Relaxed structures: YSH

In YSH, every Y atom was replaced by Al, La or Lu. Each began in the structure of YSH, and the atoms and the lattice relaxed within its symmetry.

YSH (P-6m2), relaxed in LDA (VASP):
{"group": "P-6m2", "cell": {"a": 3.677, "c": 3.649}, "sites": [["H", "1a", 0, 0, 0], ["S", "1d", "1/3", "2/3", 0.5], ["Y", "1e", "2/3", "1/3", 0]]}

YSH (P-6m2), relaxed in SCAN (VASP):
{"group": "P-6m2", "cell": {"a": 3.738, "c": 3.742}, "sites": [["H", "1a", 0, 0, 0], ["S", "1d", "1/3", "2/3", 0.5], ["Y", "1e", "2/3", "1/3", 0]]}

YSH (P-6m2), relaxed in TM (VASP):
{"group": "P-6m2", "cell": {"a": 3.727, "c": 3.722}, "sites": [["H", "1a", 0, 0, 0], ["S", "1d", "1/3", "2/3", 0.5], ["Y", "1e", "2/3", "1/3", 0]]}

AlSH (P-6m2), unstable to distortion according to a learned potential, relaxed in r2SCAN (our DFT code):
{"group": "P-6m2", "cell": {"a": 3.319, "c": 3.467}, "sites": [["Al", "1e", "2/3", "1/3", 0], ["H", "1a", 0, 0, 0], ["S", "1d", "1/3", "2/3", 0.5]]}

AlSH (P-6m2), unstable to distortion according to a learned potential, relaxed in LDA (VASP):
{"group": "P-6m2", "cell": {"a": 3.3, "c": 3.433}, "sites": [["Al", "1e", "2/3", "1/3", 0], ["H", "1a", 0, 0, 0], ["S", "1d", "1/3", "2/3", 0.5]]}

AlSH (P-6m2), unstable to distortion according to a learned potential, relaxed in SCAN (VASP):
{"group": "P-6m2", "cell": {"a": 3.31, "c": 3.458}, "sites": [["Al", "1e", "2/3", "1/3", 0], ["H", "1a", 0, 0, 0], ["S", "1d", "1/3", "2/3", 0.5]]}

LaSH (P-6m2), relaxed in SCAN (VASP):
{"group": "P-6m2", "cell": {"a": 4.003, "c": 3.954}, "sites": [["H", "1a", 0, 0, 0], ["La", "1e", "2/3", "1/3", 0], ["S", "1d", "1/3", "2/3", 0.5]]}

LuSH (P-6m2), relaxed in r2SCAN (our DFT code):
{"group": "P-6m2", "cell": {"a": 3.638, "c": 3.661}, "sites": [["H", "1a", 0, 0, 0], ["Lu", "1e", "2/3", "1/3", 0], ["S", "1d", "1/3", "2/3", 0.5]]}

LuSH (P-6m2), relaxed in PBEsol (GPAW):
{"group": "P-6m2", "cell": {"a": 3.603, "c": 3.6}, "sites": [["H", "1a", 0, 0, 0], ["Lu", "1e", "2/3", "1/3", 0], ["S", "1d", "1/3", "2/3", 0.5]]}

LuSH (P-6m2), relaxed in LDA (VASP):
{"group": "P-6m2", "cell": {"a": 3.573, "c": 3.564}, "sites": [["H", "1a", 0, 0, 0], ["Lu", "1e", "2/3", "1/3", 0], ["S", "1d", "1/3", "2/3", 0.5]]}

LuSH (P-6m2), relaxed in SCAN (VASP):
{"group": "P-6m2", "cell": {"a": 3.623, "c": 3.639}, "sites": [["H", "1a", 0, 0, 0], ["Lu", "1e", "2/3", "1/3", 0], ["S", "1d", "1/3", "2/3", 0.5]]}

LuSH (P-6m2), relaxed in TM (VASP):
{"group": "P-6m2", "cell": {"a": 3.619, "c": 3.64}, "sites": [["H", "1a", 0, 0, 0], ["Lu", "1e", "2/3", "1/3", 0], ["S", "1d", "1/3", "2/3", 0.5]]}

LuSH (P-6m2), held on the lattice of YSH, relaxed in r2SCAN (our DFT code):
{"group": "P-6m2", "cell": {"a": 3.745, "c": 3.749}, "sites": [["H", "1a", 0, 0, 0], ["Lu", "1e", "2/3", "1/3", 0], ["S", "1d", "1/3", "2/3", 0.5]]}

LuSH (P-6m2), held on the lattice of YSH, relaxed in PBEsol (GPAW):
{"group": "P-6m2", "cell": {"a": 3.699, "c": 3.677}, "sites": [["H", "1a", 0, 0, 0], ["Lu", "1e", "2/3", "1/3", 0], ["S", "1d", "1/3", "2/3", 0.5]]}

LuSH (P-6m2), held on the lattice of YSH, relaxed in LDA (VASP):
{"group": "P-6m2", "cell": {"a": 3.677, "c": 3.65}, "sites": [["H", "1a", 0, 0, 0], ["Lu", "1e", "2/3", "1/3", 0], ["S", "1d", "1/3", "2/3", 0.5]]}

LuSH (P-6m2), held on the lattice of YSH, relaxed in SCAN (VASP):
{"group": "P-6m2", "cell": {"a": 3.738, "c": 3.742}, "sites": [["H", "1a", 0, 0, 0], ["Lu", "1e", "2/3", "1/3", 0], ["S", "1d", "1/3", "2/3", 0.5]]}

LuSH (P-6m2), held on the lattice of YSH, relaxed in TM (VASP):
{"group": "P-6m2", "cell": {"a": 3.727, "c": 3.722}, "sites": [["H", "1a", 0, 0, 0], ["Lu", "1e", "2/3", "1/3", 0], ["S", "1d", "1/3", "2/3", 0.5]]}
